Relaxed surfaces of Ba3KNbIr2O12 (R3m)

Miller indices refer to the conventional cell with roughly a = 5.8 Å, c = 28.0 Å. A slab's termination, or an adsorbate's site, needn't be the most stable one. Unless it was free, the lattice is the bulk crystal's, which may come from another functional.

A (0001) slab (12 Ba, 8 Ir, 4 K, 4 Nb and 48 O atoms), relaxed in r2SCAN with the first 36 atoms held:
76
Lattice="5.708 0 0 0 9.8711 0 0 0 32.3462" pbc="T T F"
O 1.411 0.841 12.704
O 4.297 0.841 12.704
Ba 0 3.318 12.732
O 2.854 3.338 12.705
O 1.443 5.776 12.704
O 4.265 5.776 12.704
O 0 8.273 12.705
Ba 2.854 8.253 12.732
Ir 2.854 1.675 13.891
Ir 0 6.61 13.891
O 2.854 0.104 14.879
O 1.492 2.459 14.875
O 4.216 2.459 14.875
O 0 5.04 14.879
O 1.362 7.395 14.875
O 4.346 7.395 14.875
Ba 0 0.031 15.22
Ba 2.854 4.967 15.22
Ba 0 3.322 17.126
Ba 2.854 8.257 17.126
O 1.498 0.898 17.437
O 4.21 0.898 17.437
O 2.854 3.24 17.433
O 1.356 5.834 17.437
O 4.353 5.834 17.437
O 0 8.175 17.433
Ir 2.854 1.678 18.404
Ir 0 6.613 18.404
K 0 0.034 19.554
O 2.854 0.021 19.632
O 1.415 2.512 19.635
O 4.293 2.512 19.635
O 0 4.957 19.632
K 2.854 4.97 19.554
O 1.439 7.447 19.635
O 4.269 7.447 19.635
Ba 0 0.022 8.017
Ba 2.854 4.958 8.017
O 1.347 2.539 8.182
O 4.362 2.539 8.182
O 0 4.866 8.178
O 1.508 7.475 8.182
O 4.201 7.475 8.182
O 2.854 9.802 8.178
Ir 0 3.314 9.148
Ir 2.854 8.25 9.148
K 2.854 1.67 10.281
K 0 6.605 10.281
O 0 1.644 10.394
O 1.451 4.155 10.397
O 4.257 4.155 10.397
O 2.854 6.58 10.394
O 1.403 9.09 10.397
O 4.305 9.09 10.397
Nb 0 0.026 11.49
Nb 2.854 4.961 11.49
Nb 0 3.325 20.699
Nb 2.854 8.26 20.699
O 0 1.716 21.946
O 1.398 4.132 21.946
O 4.31 4.132 21.946
O 2.854 6.651 21.946
O 1.456 9.068 21.946
O 4.252 9.068 21.946
Ba 2.854 1.682 21.991
Ba 0 6.617 21.991
Ir 0 0.038 23.139
Ir 2.854 4.974 23.139
O 1.352 0.818 24.121
O 4.356 0.818 24.121
O 2.854 3.415 24.125
O 1.502 5.754 24.121
O 4.206 5.754 24.121
O 0 8.35 24.125
Ba 0 3.331 24.291
Ba 2.854 8.267 24.291

A (11-20) slab (24 Ba, 16 Ir, 8 K, 8 Nb and 96 O atoms), relaxed in r2SCAN:
152
Lattice="9.8711 0 0 -3.2724 18.4528 0 0 0 27.192" pbc="T T F"
O 2.462 3.228 7.983
O 0.831 6.031 7.954
O 5.761 12.454 7.982
O 4.13 15.258 7.953
O 5.723 1.294 8.089
O -0.849 10.52 8.088
O 7.412 7.94 8.187
O 0.84 17.167 8.187
Nb 4.974 0.045 9.148
O 3.263 6.065 9.09
Nb -1.598 9.271 9.148
O 6.562 15.291 9.09
O 0.071 3.242 9.218
O 3.37 12.469 9.217
K 8.151 1.214 9.274
K 1.58 10.441 9.274
O 3.247 1.131 9.417
Ir 1.705 2.447 9.396
Ba 4.835 3.517 9.392
Ba 8.358 5.674 9.361
Ir 1.606 6.808 9.364
O 0.05 8.076 9.448
Ba 5.058 8.07 9.352
O 6.547 10.357 9.417
Ir 5.005 11.673 9.396
Ba -1.737 12.743 9.392
Ba 1.786 14.901 9.36
Ir 4.905 16.035 9.364
Ba -1.513 17.296 9.352
O 3.35 17.303 9.447
O 0.788 1.12 10.693
O 7.328 3.316 10.716
O 5.819 5.912 10.702
O 2.525 8.056 10.703
O 4.088 10.346 10.693
O 0.756 12.542 10.716
O -0.753 15.138 10.702
O 5.824 17.282 10.702
O 5.732 1.127 10.838
O 2.453 3.348 10.799
O 0.875 5.869 10.764
O -0.84 10.353 10.838
O 5.752 12.574 10.799
O 4.174 15.096 10.764
O 7.415 8.066 10.867
O 0.843 17.293 10.867
O 8.24 1.13 12.135
Ir 6.56 2.358 12.119
Ir 6.596 6.869 12.14
O 4.923 8.056 12.137
O 1.668 10.356 12.135
Ir -0.012 11.584 12.119
Ir 0.025 16.095 12.139
O -1.649 17.282 12.137
Nb 9.86 0.047 12.158
K 3.303 1.177 12.195
O 5.001 3.35 12.156
Ba -0.029 3.603 12.236
Ba 3.318 5.587 12.234
O 8.166 5.863 12.158
Ba -0.013 8.074 12.193
Nb 3.288 9.273 12.158
K 6.602 10.403 12.195
O -1.571 12.576 12.156
Ba 3.271 12.829 12.235
Ba 6.618 14.814 12.234
O 1.594 15.089 12.158
Ba 3.286 17.301 12.193
O 0.813 1.149 13.535
O 7.369 3.342 13.466
O 5.783 5.863 13.492
O 2.48 8.028 13.519
O 4.113 10.376 13.535
O 0.797 12.569 13.466
O -0.788 15.09 13.492
O 5.78 17.254 13.519
O 5.749 1.149 13.657
O 2.434 3.342 13.726
O 0.848 5.863 13.7
O 7.416 8.028 13.673
O -0.823 10.376 13.657
O 5.733 12.569 13.726
O 4.147 15.09 13.7
O 0.844 17.254 13.673
Nb 4.925 0.047 15.034
K 8.238 1.176 14.997
O 0.065 3.35 15.036
Ba 4.907 3.603 14.957
Ba 8.254 5.587 14.958
O 3.231 5.863 15.035
Ba 4.923 8.074 14.999
Nb 8.224 9.273 15.034
K 1.667 10.403 14.997
O 3.365 12.577 15.036
Ba -1.665 12.829 14.956
Ba 1.682 14.814 14.958
O 6.53 15.089 15.034
Ba -1.649 17.3 14.999
O 3.304 1.13 15.057
Ir 1.624 2.358 15.073
Ir 1.661 6.869 15.053
O -0.012 8.056 15.055
O 6.604 10.356 15.057
Ir 4.923 11.584 15.073
Ir 4.96 16.095 15.052
O 3.287 17.282 15.055
O 2.479 8.066 16.325
O 5.779 17.293 16.325
O 0.796 1.127 16.355
O 7.389 3.348 16.393
O 5.81 5.869 16.428
O 4.095 10.353 16.354
O 0.817 12.574 16.393
O -0.762 15.096 16.428
O 5.724 1.12 16.499
O 2.392 3.316 16.476
O 0.883 5.912 16.49
O 7.46 8.056 16.49
O -0.848 10.347 16.499
O 5.692 12.542 16.476
O 4.183 15.138 16.49
O 0.888 17.282 16.489
O 4.986 8.076 17.745
O -1.586 17.302 17.744
O 8.183 1.131 17.775
Ir 6.641 2.447 17.796
Ba -0.101 3.516 17.8
Ba 3.422 5.675 17.832
Ir 6.541 6.809 17.828
Ba 0.123 8.07 17.84
O 1.611 10.358 17.775
Ir 0.069 11.673 17.796
Ba 3.199 12.743 17.8
Ba 6.721 14.901 17.831
Ir -0.03 16.035 17.828
Ba 3.422 17.296 17.84
K 3.216 1.214 17.918
K 6.515 10.441 17.918
Nb 0.038 0.045 18.044
O 5.006 3.242 17.975
Nb 3.337 9.271 18.044
O -1.565 12.469 17.975
O 8.199 6.065 18.102
O 1.627 15.291 18.102
O 2.476 7.941 19.006
O 5.776 17.167 19.005
O 0.787 1.294 19.104
O 4.087 10.521 19.103
O 7.398 3.228 19.21
O 5.766 6.032 19.239
O 0.826 12.455 19.209
O -0.806 15.258 19.238

A (01-12) slab (18 Ba, 12 Ir, 6 K, 6 Nb and 72 O atoms), relaxed in r2SCAN with the first 38 atoms held:
114
Lattice="9.7954 0 0 -0.0143 11.4027 0 0 0 29.0202" pbc="T T F"
O 5.955 0.005 12.596
K 5.881 2.859 12.554
O 5.948 5.707 12.596
K 5.874 8.56 12.554
Ba 3.045 0.009 13.289
O 0.634 1.499 13.343
O 0.634 4.22 13.345
Ba 3.038 5.71 13.289
O 0.627 7.201 13.343
O 0.627 9.921 13.345
O 3.306 2.857 13.473
O 3.299 8.559 13.473
Ir 9.236 2.859 13.753
Ir 9.229 8.56 13.753
O 7.842 1.418 14.139
O 7.837 4.301 14.137
O 7.835 7.119 14.139
O 7.83 10.003 14.137
Nb 6.425 0.01 14.496
Nb 6.418 5.712 14.496
O 5.131 1.421 14.903
O 5.125 4.297 14.902
O 5.124 7.122 14.903
O 5.117 9.999 14.902
Ir 3.691 2.862 15.27
Ir 3.684 8.563 15.27
O 9.635 2.862 15.564
O 9.628 8.563 15.564
O 2.516 1.508 15.681
O 2.516 4.213 15.683
O 2.508 7.209 15.681
O 2.509 9.915 15.683
Ba 0.143 0.01 15.752
Ba 0.136 5.711 15.752
O 7.022 0.012 16.439
O 7.015 5.713 16.439
Ba 7.039 2.863 16.466
Ba 7.032 8.564 16.466
K 7.599 0.003 7.887
K 7.592 5.704 7.887
O 7.365 2.856 8.024
O 7.358 8.557 8.024
O 2.216 1.335 8.634
O 2.209 7.036 8.634
O 2.221 4.367 8.657
O 2.214 10.068 8.657
O 5.081 -0.001 8.767
Ba 4.614 2.851 8.766
O 5.074 5.701 8.767
Ba 4.606 8.552 8.766
Ir 1.136 0.002 9.199
Ir 1.129 5.703 9.199
O 9.466 1.407 9.485
O 9.463 4.301 9.484
O 9.458 7.109 9.485
O 9.456 10.002 9.484
Nb 8.072 2.853 9.692
Nb 8.065 8.554 9.692
O 6.791 1.431 10.298
O 6.791 4.279 10.302
O 6.784 7.132 10.298
O 6.783 9.98 10.302
Ir 5.382 0.001 10.585
Ir 5.374 5.703 10.585
O 4.163 1.35 10.976
O 4.158 4.351 10.974
O 1.452 5.697 11
O 4.156 7.052 10.976
O 4.151 10.053 10.974
O 1.445 11.399 11
Ba 1.695 2.853 11.077
Ba 1.688 8.555 11.077
Ba 8.65 0.007 11.802
Ba 8.643 5.709 11.802
O 8.695 2.86 11.86
O 8.688 8.561 11.86
K 4.252 0.013 17.164
K 4.245 5.714 17.164
O 4.238 2.861 17.28
O 4.231 8.562 17.28
Ba 1.422 2.866 17.843
Ba 1.415 8.568 17.843
O 1.716 0.026 18.051
O 8.765 1.379 18.068
O 8.756 4.358 18.063
O 1.709 5.728 18.051
O 8.758 7.08 18.068
O 8.749 10.06 18.063
Ir 7.532 0.018 18.406
Ir 7.525 5.719 18.406
O 6.138 1.418 18.731
O 6.133 4.307 18.738
O 6.131 7.12 18.731
O 6.126 10.008 18.738
Nb 4.743 2.871 19.227
Nb 4.736 8.573 19.227
O 3.472 1.41 19.642
O 3.472 4.323 19.645
O 3.465 7.112 19.642
O 3.465 10.024 19.645
Ir 1.965 0.017 19.848
Ir 1.958 5.718 19.848
O 7.816 0.017 20.277
Ba 8.321 2.87 20.265
O 7.809 5.718 20.277
Ba 8.314 8.571 20.265
O 0.888 1.355 20.393
O 0.891 4.376 20.402
O 0.881 7.056 20.393
O 0.884 10.077 20.402
O 5.575 2.857 20.946
O 5.568 8.558 20.946
Ba 5.354 0.021 20.994
Ba 5.347 5.722 20.994

A (10-17) slab (12 Ba, 8 Ir, 4 K, 4 Nb and 48 O atoms, net moment 0.2 μB), relaxed in r2SCAN with the first 30 atoms held:
76
Lattice="5.708 0 0 -2.854 14.7494 0 0 0 28.1497" pbc="T T F"
O 0 9.526 12.224
Ba 2.854 9.256 12.444
Ir 0 11.369 12.435
Nb 2.854 0.687 12.617
O 0 13.408 12.55
Ba 2.854 13.376 12.559
K 0 2.696 12.74
O 2.854 2.637 12.793
Ir 2.854 4.698 12.871
Ba 0 6.78 12.903
O 2.854 6.524 13.09
O -1.362 11.366 13.694
O 1.362 11.366 13.694
O 1.443 0.562 14.075
O 4.265 0.562 14.075
O 1.415 4.579 14.353
O 4.293 4.579 14.353
O -1.356 8.545 14.716
O 1.356 8.545 14.716
O 2.854 13.377 15.311
Ir 0 0.47 15.523
Ba 0 13.107 15.532
O 0 2.51 15.638
Ba 2.854 2.477 15.647
Nb 0 4.537 15.704
K 2.854 6.547 15.827
O 0 6.488 15.88
Ir 0 8.549 15.958
Ba 2.854 10.63 15.99
O 0 10.375 16.178
O 1.946 7.836 7.758
K -0.037 13.621 7.883
O -1.494 11.536 8.269
O 1.478 11.588 8.27
O 1.353 0.938 8.577
O 4.337 0.908 8.586
O 2.707 5.613 9.016
Ir 2.679 7.495 9.313
Ba 0.005 9.782 9.322
Ba 0.025 5.202 9.424
Nb 2.846 11.73 9.416
O -1.268 7.409 9.719
O 2.818 9.418 9.706
Ir -0.005 0.849 9.764
O 2.874 13.632 9.799
O -0.023 2.745 9.926
Ba 2.851 2.746 9.875
O 1.419 7.365 10.59
O -1.407 11.442 11.085
O 1.41 11.451 11.087
O 1.435 0.807 11.292
O 4.274 0.794 11.297
O 1.493 4.693 11.636
O 4.213 4.74 11.624
O 4.349 0.428 16.817
O 1.371 0.477 16.788
O 1.414 4.409 17.176
O 4.333 4.375 17.16
O 1.487 8.441 17.339
O -1.249 8.421 17.602
O -1.219 12.432 17.991
Ba 0.044 2.342 18.526
O 2.876 2.44 18.48
Ir 2.894 4.332 18.646
O 2.953 6.384 18.637
Nb 2.722 8.385 18.685
O 2.893 10.443 18.788
Ba 0.048 6.272 18.886
Ir 2.941 12.409 19.04
Ba 0.061 14.497 18.983
K 0.012 10.336 19.191
O -2.644 14.228 19.313
O 1.522 4.298 19.843
O 4.282 4.291 19.827
O 1.353 12.363 19.922
O 1.683 8.276 20.138
